Relaxed point defects in K2MgGeTe4 (I-42m)

Each is one defect in a periodic cell, named by the atoms that it adds and removes. Nearby atoms may have rearranged, and its site needn't be the most stable one. Unless it was free, the lattice is the bulk crystal's, which may come from another functional.

Mg in place of one Te atom (Ge6K12Mg7Te23, charge +1, atomic moments summing to 0.6 μB), loosely relaxed in r2SCAN+rVV10:
48
Lattice="-8.5438 8.5438 0 8.5438 8.5438 0 4.2719 4.2719 -10.6963" pbc="T T T"
Ge 8.359 8.363 -10.666
Mg 4.306 12.846 -10.672
K 8.495 12.785 -10.632
K 4.254 17.037 -10.627
Te 1.446 7.099 -9.051
Te -1.432 9.975 -9.051
Te 6.938 9.773 -8.944
Te 1.206 15.492 -8.926
Te 5.753 14.288 -8.756
Te 2.854 11.394 -8.74
Te 2.917 20.001 -8.728
Mg -1.887 15.194 -8.551
Ge 4.607 4.611 -7.435
Mg -0.045 8.483 -7.088
Ge 4.311 12.842 -7.115
K 8.573 12.839 -7.093
K 4.293 17.107 -7.089
K 4.007 8.683 -7.022
Mg 8.67 8.704 -7.01
K 0.154 12.55 -7.017
Te 2.851 5.766 -5.69
Te -2.773 11.399 -5.7
Te 6.943 6.942 -5.507
Te 5.73 11.349 -5.507
Te 2.822 14.264 -5.503
Te 1.556 18.637 -5.196
Te -1.481 7.051 -5.089
Te 1.404 9.94 -5.129
Mg 4.996 4.994 -4.22
Ge 8.526 8.53 -3.667
K 0.023 12.729 -3.55
Mg 4.167 12.697 -3.588
K 0.13 4.238 -3.531
Ge -0.032 8.501 -3.486
K 4.193 8.562 -3.548
K -4.297 8.666 -3.533
Te 6.984 10.002 -2.023
Te 1.454 15.531 -2.028
Te 1.447 7.059 -1.875
Te -1.475 9.986 -1.884
Te -2.882 5.659 -1.788
Te 2.772 11.312 -1.557
Te -2.965 14.106 -1.562
Te 2.361 2.367 -0.837
Mg 8.072 8.074 -0.422
K -0.275 4.46 -0.04
K -4.086 8.272 -0.037
Ge 4.278 12.809 -0.02

Mg in place of one K atom (Ge6K11Mg7Te24, charge +1), relaxed in r2SCAN+rVV10:
48
Lattice="-8.5438 8.5438 0 8.5438 8.5438 0 4.2719 4.2719 -10.6963" pbc="T T T"
Ge 0.059 8.503 -10.668
Ge 8.407 8.628 -10.652
Mg 4.234 12.734 -10.68
Te 1.501 7.042 -9.053
Te -1.394 10.008 -9.113
Te 1.344 15.696 -9.096
Te 5.56 5.784 -8.977
Te 6.975 10.049 -9.034
Te 5.698 14.288 -8.811
Te 11.284 11.313 -8.701
Te 2.779 11.452 -8.635
Ge 4.169 4.351 -7.183
K 4.275 8.634 -7.19
K 8.49 12.872 -7.16
Mg 0.044 8.627 -7.113
Mg 8.479 8.618 -7.133
Ge 4.296 12.888 -7.08
K 0 12.974 -7.102
K 4.303 17.074 -7.143
Te -2.875 11.505 -5.565
Te 2.762 5.792 -5.538
Te 5.765 11.382 -5.512
Te 2.93 14.295 -5.354
Te 1.499 18.566 -5.25
Te -1.428 7.162 -5.216
Te 1.454 10.083 -5.206
Te 7.109 7.121 -5.128
K 0.019 4.306 -3.656
Mg 4.106 4.286 -3.579
K 4.208 8.549 -3.613
K -4.21 8.627 -3.608
Ge 0.014 8.602 -3.58
Ge 0.143 17.069 -3.612
K -0.022 12.819 -3.549
Mg 4.475 12.831 -3.489
Te 1.411 7.103 -1.979
Te 7.07 9.847 -1.975
Te 1.55 15.607 -1.959
Te -1.458 9.999 -1.926
Te 5.615 5.68 -1.67
Te 2.882 11.41 -1.626
Te 2.514 2.938 -1.48
Te -2.375 5.45 -1.378
Mg -0.41 3.171 -0.138
K 4.182 8.504 -0.015
K -4.229 8.554 -0.036
K -0.035 12.748 -0.002
Mg -0.068 16.812 -0.04

Mg in place of one Ge atom (Ge5K12Mg7Te24, charge -2), relaxed in r2SCAN+rVV10:
48
Lattice="-8.5438 8.5438 0 8.5438 8.5438 0 4.2719 4.2719 -10.6963" pbc="T T T"
Ge 0.017 8.555 -10.65
Mg -4.281 12.805 -10.595
Mg 4.25 12.793 -10.59
Te 7.092 9.991 -9.157
Te 1.45 15.637 -9.157
Te 1.442 7.101 -9.016
Te -1.441 9.983 -9.024
Te -2.733 14.35 -8.913
Te 2.721 19.806 -8.878
Te 5.732 14.265 -8.714
Te 2.805 11.344 -8.636
Mg 4.273 4.272 -7.17
Mg 8.511 8.51 -7.223
K 4.305 8.454 -7.13
K -0.086 12.849 -7.133
Ge 4.285 12.824 -7.072
K 8.614 12.798 -7.139
K 4.258 17.154 -7.145
Mg -0.02 8.525 -7.045
Te 2.717 5.832 -5.461
Te -2.712 11.259 -5.46
Te 5.718 11.362 -5.452
Te 2.822 14.268 -5.462
Te 1.432 18.508 -5.29
Te 7.096 7.095 -5.194
Te 1.453 9.991 -5.154
Te -1.462 7.081 -5.084
Mg 4.274 4.273 -3.791
K 0.098 4.306 -3.578
K 4.21 8.474 -3.567
K -4.235 8.644 -3.578
K -0.071 12.751 -3.571
Ge 0.014 17.094 -3.589
Ge 0.01 8.55 -3.476
Mg 4.253 12.804 -3.517
Te 7.111 9.99 -1.967
Te 1.453 15.65 -1.964
Te 2.857 2.861 -1.756
Te 5.712 5.711 -1.807
Te 1.429 7.11 -1.804
Te -1.431 9.972 -1.807
Te -2.816 5.72 -1.62
Te 2.82 11.359 -1.551
Ge -4.25 12.835 -0.12
K 0.035 4.174 -0.011
K 4.363 8.505 -0.007
K -4.368 8.575 -0.016
K -0.033 12.907 -0.01

Mg in place of one Ge atom (Ge5K12Mg7Te24, charge -1, atomic moments summing to 0.6 μB), relaxed in r2SCAN+rVV10:
48
Lattice="-8.5438 8.5438 0 8.5438 8.5438 0 4.2719 4.2719 -10.6963" pbc="T T T"
Ge 0.017 8.553 -10.66
Mg -4.264 12.818 -10.691
Mg 4.241 12.789 -10.607
Te 7.106 9.993 -9.102
Te 1.447 15.644 -9.106
Te 1.444 7.101 -9.029
Te -1.44 9.98 -9.033
Te -2.732 14.342 -8.964
Te 11.292 11.297 -8.942
Te 2.8 11.339 -8.65
Te 5.723 14.261 -8.726
Mg -0.029 17.053 -7.163
Mg 4.329 4.336 -7.139
Mg -0.028 8.511 -7.062
K 4.292 8.471 -7.134
K -0.071 12.833 -7.135
Ge 4.277 12.818 -7.083
K 8.592 12.802 -7.134
K 4.256 17.136 -7.137
Te 2.721 5.818 -5.459
Te -2.731 11.264 -5.455
Te 5.716 11.36 -5.468
Te 2.815 14.258 -5.469
Te 1.45 18.523 -5.258
Te 1.438 9.986 -5.172
Te -1.464 15.621 -5.183
Te -1.465 7.071 -5.092
Mg 4.261 4.261 -3.769
K 0.074 4.31 -3.568
K 4.209 8.502 -3.567
K -4.231 8.612 -3.57
K -0.047 12.75 -3.566
Ge 0.011 17.092 -3.601
Ge 0.004 8.546 -3.492
Mg 4.262 12.806 -3.527
Te 7.105 9.992 -1.988
Te 1.451 15.641 -1.986
Te 1.432 7.111 -1.826
Te -1.438 9.974 -1.834
Te -5.672 11.408 -1.72
Te -2.832 14.253 -1.702
Te -2.817 5.722 -1.625
Te 2.822 11.362 -1.568
K 0.017 4.222 -0.013
Ge 4.281 4.28 -0.047
K -4.322 8.547 -0.016
K 4.297 8.552 -0.004
K 0.006 12.842 -0.007

Ge in place of one Te atom (Ge7K12Mg6Te23, charge -2), loosely relaxed in r2SCAN+rVV10:
48
Lattice="-8.5438 8.5438 0 8.5438 8.5438 0 4.2719 4.2719 -10.6963" pbc="T T T"
Ge -0.004 8.541 -10.682
K 4.259 8.466 -10.676
Mg 4.262 12.795 -10.679
K 8.64 12.81 -10.685
K 4.256 17.163 -10.693
Mg -4.146 12.901 -10.559
Te 7.088 10.012 -9.107
Te -1.458 10.123 -9.117
Te 1.466 15.643 -9.095
Te 1.45 7.096 -8.998
Te 5.741 14.271 -8.799
Te 2.823 11.35 -8.707
Te 11.358 11.374 -8.703
Ge -2.655 14.241 -8.744
Ge -4.105 12.955 -7.259
Mg 8.499 8.505 -7.175
Mg -0.044 8.613 -7.153
K 4.32 8.443 -7.134
K -0.031 12.817 -7.103
Ge 4.292 12.833 -7.11
K 8.565 12.826 -7.116
K 4.271 17.133 -7.138
Te 2.794 5.722 -5.5
Te -2.884 11.355 -5.467
Te 5.708 11.36 -5.458
Te 2.815 14.269 -5.478
Te -1.472 15.575 -5.266
Te -1.451 7.102 -5.202
Te 1.468 10.01 -5.23
Te 9.957 9.956 -5.243
Mg 4.191 4.244 -3.605
K 0.006 4.26 -3.566
Ge 0.022 8.545 -3.566
K 4.259 8.502 -3.575
K -4.285 8.559 -3.57
K -0.05 12.781 -3.572
Ge -0.03 17.036 -3.571
Mg 4.223 12.789 -3.526
Te 1.451 7.079 -1.9
Te -1.445 9.979 -1.91
Te 7.099 9.984 -1.918
Te 1.459 15.608 -1.936
Te -2.807 5.709 -1.668
Te 5.701 5.701 -1.71
Te 2.788 2.794 -1.609
Te 2.778 11.306 -1.602
Ge 4.27 4.269 -0.033
K -4.278 8.561 -0.01

Ge in place of one Te atom (Ge7K12Mg6Te23, charge -1, atomic moments summing to 0.4 μB), relaxed in r2SCAN+rVV10:
48
Lattice="-8.5438 8.5438 0 8.5438 8.5438 0 4.2719 4.2719 -10.6963" pbc="T T T"
Ge 0.023 8.575 -10.68
Mg 4.262 12.8 -10.667
K 8.634 12.795 -10.687
K 4.245 17.161 -10.69
Mg -4.166 12.862 -10.597
Te -1.446 10.022 -9.056
Te 7.09 9.996 -9.121
Te 1.446 15.635 -9.117
Te 1.459 7.12 -9.043
Te 5.73 14.269 -8.773
Te 2.817 11.359 -8.701
Te 11.36 11.364 -8.711
Ge -2.741 14.313 -8.742
Mg 8.497 8.502 -7.176
Ge -4.146 12.935 -7.236
K 4.307 8.5 -7.117
Mg -0.016 8.557 -7.109
Ge 4.287 12.829 -7.107
K 8.557 12.805 -7.126
K -0.028 12.851 -7.118
K 4.253 17.104 -7.132
Te 2.807 5.704 -5.523
Te -2.839 11.348 -5.521
Te 5.714 11.364 -5.473
Te 2.816 14.262 -5.484
Te 1.423 18.501 -5.254
Te 1.456 9.995 -5.194
Te -1.478 15.603 -5.245
Te -1.451 7.093 -5.15
K 0.023 4.243 -3.572
Mg 4.229 4.23 -3.63
K 4.267 8.51 -3.568
K -4.289 8.574 -3.575
K -0.048 12.792 -3.572
Ge -0.016 17.052 -3.572
Ge 0.012 8.55 -3.543
Mg 4.235 12.79 -3.54
Te 1.447 7.098 -1.907
Te -1.448 9.979 -1.908
Te 7.104 9.979 -1.916
Te 1.464 15.608 -1.943
Te -2.813 5.722 -1.666
Te -2.842 14.237 -1.711
Te 2.8 2.803 -1.633
Te 2.815 11.359 -1.552
K 0.001 4.228 -0.007
Ge 4.267 4.267 -0.047
K -4.302 8.541 -0.014

Ge in place of one K atom (Ge7K11Mg6Te24, charge +1), relaxed in r2SCAN+rVV10:
48
Lattice="-8.5438 8.5438 0 8.5438 8.5438 0 4.2719 4.2719 -10.6963" pbc="T T T"
K 8.472 12.782 -10.675
Mg 4.273 20.99 -10.656
Ge 8.494 8.579 -10.626
Te 1.556 7.104 -9.171
Te -1.387 9.984 -9.13
Te 6.956 9.974 -9.084
Te 1.38 15.689 -9.002
Te -2.868 14.206 -8.883
Te 5.711 14.266 -8.844
Te 11.244 11.31 -8.661
Te 2.801 11.401 -8.729
K 4.247 8.606 -7.273
Mg 0.06 8.551 -7.183
Ge 4.261 12.874 -7.158
Ge 4.12 4.32 -7.116
Mg 8.452 8.628 -7.088
K 0.017 12.875 -7.125
K 8.464 12.896 -7.103
K 4.352 17.089 -7.148
Te 2.76 5.826 -5.507
Te 5.709 11.416 -5.535
Te -2.864 11.5 -5.542
Te 2.833 14.334 -5.525
Te 1.452 10.066 -5.287
Te -1.417 7.151 -5.216
Te 10.013 10.071 -5.222
Te 7.081 7.199 -5.018
Mg 4.177 4.353 -3.582
K -4.226 8.568 -3.605
Ge 0.052 8.608 -3.62
K 4.247 8.7 -3.595
K 0.026 12.834 -3.57
Mg 4.277 12.886 -3.592
K -0.036 4.344 -3.461
Ge 0.152 17.142 -3.528
Te 1.494 7.139 -2.023
Te -1.419 10.016 -1.98
Te 1.555 15.605 -1.951
Te -2.724 5.749 -1.702
Te 7.236 9.987 -1.748
Te 5.671 5.69 -1.632
Te 2.886 11.392 -1.617
Te 2.743 2.787 -1.519
Ge -4.164 4.326 -0.081
Ge 0.197 3.157 -0.034
Mg -0.008 8.448 -0.042
K -4.14 8.517 -0.022
K -0.011 12.7 -0.006

Ge in place of one Mg atom (Ge7K12Mg5Te24, charge +2), relaxed in r2SCAN+rVV10:
48
Lattice="-8.5438 8.5438 0 8.5438 8.5438 0 4.2719 4.2719 -10.6963" pbc="T T T"
Ge 12.798 12.805 -10.688
K 4.238 16.94 -10.691
Ge 0.012 17.093 -10.628
Te 1.458 7.092 -9.162
Te -1.447 10.003 -9.169
Te 5.683 5.683 -9.012
Te 7.104 9.971 -8.986
Te 1.434 15.65 -8.981
Te 11.424 11.432 -8.892
Te 5.72 14.251 -8.776
Te 2.83 11.368 -8.705
Mg -0.018 8.522 -7.18
Ge 4.304 4.307 -7.129
K 4.244 8.555 -7.143
K 0.017 12.79 -7.143
Ge 4.29 12.828 -7.113
K 8.517 12.861 -7.139
K 4.324 17.061 -7.141
Mg 8.53 8.531 -7.047
Te 2.838 5.722 -5.542
Te 5.743 11.345 -5.502
Te -2.823 11.388 -5.542
Te 2.807 14.289 -5.513
Te 1.442 9.983 -5.273
Te -1.449 7.096 -5.202
Te -1.468 15.611 -5.061
Te 1.48 18.553 -5.135
K 0 4.301 -3.565
K -4.234 8.544 -3.56
Ge 0.013 8.556 -3.606
K 4.222 8.566 -3.562
K 0.018 12.76 -3.562
Mg 4.236 12.786 -3.614
Ge 0.023 17.092 -3.551
Mg 4.258 4.261 -3.542
Te 1.451 7.103 -1.982
Te -1.44 9.993 -1.978
Te -2.827 5.711 -1.735
Te 7.156 9.934 -1.745
Te 1.399 15.693 -1.725
Te 2.81 11.356 -1.639
Te -2.826 14.253 -1.604
Te -5.725 11.355 -1.536
Ge 4.29 12.826 -0.082
K -0.001 4.457 -0.008
K -4.082 8.541 -0.003
Mg -0.011 8.528 -0.013
K 4.124 8.506 -0.002

Ge in place of one Mg atom (Ge17K32Mg15Te64, charge +1, atomic moments summing to 0.6 μB), relaxed in r2SCAN+rVV10:
128
Lattice="-17.0876 0 0 0 -17.0876 0 -8.5438 -8.5438 14.2617" pbc="T T T"
K -12.744 -17.084 -0.001
K -4.357 -17.086 0.007
Ge -12.822 -12.825 0.018
K -8.546 -12.826 0.003
K -0.002 -12.748 -0.001
K -12.82 -8.54 0.003
Mg -8.546 -8.544 0.005
K -4.27 -8.543 0.002
Mg -0.003 -8.542 0.003
K -0.004 -4.36 0.006
K -8.55 -4.277 0.003
Ge -4.263 -4.265 0.023
Mg -8.547 -0.001 0.004
Ge -0.014 -0.011 0.006
Te -11.372 -14.266 1.65
Te -2.814 -14.283 1.606
Te -14.265 -11.371 1.645
Te -5.71 -11.386 1.612
Te -11.387 -5.711 1.617
Te -14.283 -2.814 1.603
Te -5.723 -2.825 1.645
Te -2.825 -5.721 1.651
Te -15.661 -15.658 1.847
Te -7.102 -15.632 1.94
Te -9.99 -9.991 1.948
Te -1.457 -9.986 1.942
Te -15.629 -7.104 1.94
Te -7.097 -7.097 1.947
Te -9.986 -1.458 1.943
Te -1.45 -1.444 1.864
Ge -17.093 -17.091 3.563
K -12.791 -17.11 3.569
Ge -8.544 -17.089 3.568
K -4.312 -17.08 3.573
K -17.103 -12.784 3.572
Mg -12.79 -12.788 3.587
K -8.54 -12.805 3.571
Mg -4.268 -12.822 3.558
K -4.285 -8.557 3.571
Ge -17.086 -8.546 3.568
K -12.81 -8.545 3.571
Ge -8.543 -8.545 3.578
K -17.072 -4.303 3.57
Mg -12.825 -4.264 3.558
K -8.552 -4.28 3.572
Mg -4.301 -4.298 3.586
Te -15.641 -18.537 5.159
Te -7.103 -18.539 5.199
Te -18.541 -15.641 5.157
Te -9.991 -15.636 5.191
Te -15.635 -9.989 5.196
Te -7.1 -9.994 5.214
Te -18.538 -7.101 5.193
Te -9.995 -7.099 5.21
Te -19.91 -19.911 5.487
Te -11.368 -19.916 5.502
Te -14.264 -14.264 5.491
Te -5.721 -14.259 5.502
Te -19.914 -11.368 5.5
Te -11.353 -11.354 5.535
Te -14.257 -5.72 5.504
Te -5.734 -5.734 5.53
K -8.558 -21.352 7.133
Mg -17.086 -17.084 7.124
K -12.803 -17.072 7.134
Mg -8.547 -17.082 7.134
K -4.285 -17.094 7.135
K -17.079 -12.808 7.135
Ge -12.813 -12.816 7.138
K -8.537 -12.831 7.137
Ge -4.273 -12.813 7.132
K -21.346 -8.552 7.133
Mg -17.085 -8.543 7.134
K -12.825 -8.53 7.137
Mg -8.546 -8.543 7.142
K -17.101 -4.29 7.135
Ge -12.812 -4.274 7.134
Ge -4.273 -4.275 7.134
Te -14.276 -19.901 8.729
Te -19.903 -14.273 8.738
Te -5.719 -19.912 8.762
Te -11.37 -14.263 8.771
Te -14.264 -11.37 8.765
Te -5.729 -11.362 8.775
Te -19.915 -5.718 8.767
Te -11.364 -5.725 8.782
Te -18.532 -18.532 9.053
Te -9.993 -18.533 9.071
Te -15.638 -15.639 9.057
Te -7.096 -15.635 9.074
Te -18.533 -9.992 9.073
Te -9.987 -9.99 9.112
Te -15.635 -7.096 9.074
Te -7.097 -7.1 9.111
Mg -21.363 -21.36 10.708
K -17.094 -21.348 10.696
Mg -12.844 -21.336 10.678
K -8.531 -21.328 10.696
K -21.355 -17.097 10.696
Ge -17.086 -17.087 10.691
K -12.827 -17.091 10.696
Ge -8.545 -17.086 10.698
Mg -21.341 -12.837 10.68
K -17.087 -12.822 10.697
Mg -12.811 -12.807 10.711
K -8.561 -12.838 10.703
K -12.844 -8.566 10.703
K -21.333 -8.536 10.697
Ge -17.084 -8.546 10.7
Ge -8.54 -8.547 10.713
Te -18.528 -24.176 12.322
Te -24.177 -18.527 12.327
Te -15.644 -18.536 12.324
Te -18.538 -15.643 12.32
Te -10.005 -15.647 12.325
Te -15.648 -10.005 12.331
Te -9.989 -24.201 12.415
Te -24.196 -9.991 12.42
Te -14.261 -22.812 12.615
Te -11.367 -19.916 12.615
Te -22.813 -14.26 12.616
Te -19.916 -11.367 12.617
Te -22.82 -22.821 12.654
Te -19.921 -19.92 12.655
Te -14.249 -14.25 12.652
Te -11.352 -11.352 12.662
Ge -12.809 -21.371 14.241
Ge -21.369 -12.811 14.243

One K vacancy (Ge16K31Mg16Te64, charge -1), relaxed in r2SCAN+rVV10:
127
Lattice="-17.0876 0 0 0 -17.0876 0 -8.5438 -8.5438 14.2617" pbc="T T T"
K -4.281 -8.533 0.004
K -12.801 -0.004 0.005
Te -11.352 -14.258 1.63
Te -2.85 -14.294 1.599
Te -5.739 -11.374 1.627
Te -14.243 -11.339 1.591
Te -11.357 -5.722 1.626
Te -2.838 -5.713 1.633
Te -14.252 -2.834 1.626
Te -5.732 -2.825 1.625
Te -15.571 -15.701 1.921
Te -7.094 -15.646 1.942
Te -9.986 -9.981 1.94
Te -1.508 -9.938 1.921
Te -15.654 -7.088 1.93
Te -7.1 -7.082 1.944
Te -9.981 -1.456 1.941
Te -1.431 -1.457 1.931
K -17.084 -12.813 3.122
Ge -17.035 -17.112 3.545
Mg -12.82 -12.781 3.532
Mg -4.267 -12.841 3.532
Ge -17.134 -8.523 3.545
K -12.792 -17.107 3.575
Ge -8.535 -17.094 3.574
K -4.255 -17.087 3.555
K -8.546 -12.811 3.565
K -12.834 -8.556 3.555
Ge -8.544 -8.536 3.575
K -4.295 -8.54 3.575
K -17.088 -4.269 3.564
Mg -12.802 -4.273 3.572
K -8.544 -4.267 3.611
Mg -4.282 -4.266 3.575
Te -18.492 -15.626 5.137
Te -15.685 -10.009 5.141
Te -15.623 -18.556 5.215
Te -7.086 -18.538 5.205
Te -9.984 -15.65 5.204
Te -7.104 -9.983 5.21
Te -18.552 -7.076 5.208
Te -10.001 -7.093 5.2
Te -19.914 -19.899 5.508
Te -11.35 -19.934 5.527
Te -14.249 -14.27 5.461
Te -5.72 -14.261 5.493
Te -19.925 -11.354 5.464
Te -11.362 -11.368 5.499
Te -14.256 -5.728 5.501
Te -5.73 -5.697 5.528
K -17.089 -12.82 6.992
Mg -17.084 -17.07 7.108
K -12.807 -17.101 7.135
K -4.265 -17.067 7.12
Ge -12.815 -12.836 7.107
K -8.544 -12.823 7.122
Ge -4.27 -12.797 7.104
Mg -17.085 -8.554 7.106
K -12.825 -8.554 7.124
K -4.278 -8.522 7.135
K -17.088 -4.28 7.135
Ge -12.809 -4.295 7.148
Ge -21.358 -21.339 7.152
Mg -8.542 -17.102 7.151
Mg -8.543 -8.522 7.152
K -8.543 -21.367 7.267
Te -19.899 -14.241 8.731
Te -14.276 -11.389 8.73
Te -5.719 -11.361 8.747
Te -14.264 -19.92 8.757
Te -5.707 -19.898 8.79
Te -11.371 -14.274 8.755
Te -19.908 -5.716 8.765
Te -11.381 -5.736 8.793
Te -7.071 -15.619 9.045
Te -10.011 -10.009 9.043
Te -9.942 -18.556 9.117
Te -18.525 -18.524 9.05
Te -15.623 -15.641 9.058
Te -18.541 -9.99 9.05
Te -15.643 -7.102 9.052
Te -7.142 -7.074 9.123
K -17.084 -12.811 10.648
Mg -21.366 -21.381 10.725
K -17.091 -21.356 10.695
Mg -12.808 -21.333 10.724
K -21.335 -17.077 10.676
Ge -17.077 -17.084 10.685
K -12.794 -17.106 10.704
Ge -8.489 -17.068 10.706
Mg -21.348 -12.806 10.68
Mg -12.825 -12.818 10.682
K -8.547 -12.814 10.689
K -12.842 -8.562 10.682
Ge -8.594 -8.569 10.711
K -21.383 -8.54 10.702
Ge -17.091 -8.55 10.682
K -8.541 -21.36 11.131
Te -18.537 -24.195 12.313
Te -10.059 -24.244 12.33
Te -24.116 -18.482 12.329
Te -15.638 -18.529 12.321
Te -18.526 -15.629 12.31
Te -9.972 -15.637 12.32
Te -24.203 -10.007 12.325
Te -15.649 -10.003 12.316
Te -14.279 -22.804 12.627
Te -19.89 -19.911 12.628
Te -22.792 -14.254 12.62
Te -14.268 -14.265 12.628
Te -19.9 -11.365 12.631
Te -11.377 -11.374 12.626
Te -22.784 -22.827 12.662
Te -11.386 -19.889 12.665
K -21.342 -17.073 14.248
Mg -8.546 -25.593 14.258
Ge -21.352 -21.355 14.259
K -17.089 -21.364 14.259
Ge -12.819 -21.363 14.26
Mg -17.085 -17.08 14.26
Mg -8.539 -17.135 14.257
Ge -21.348 -12.818 14.257
K -17.087 -12.821 14.257
Ge -12.822 -12.816 14.259
K -8.546 -12.825 14.258
K -12.833 -8.554 14.252
Mg -17.087 -8.544 14.26
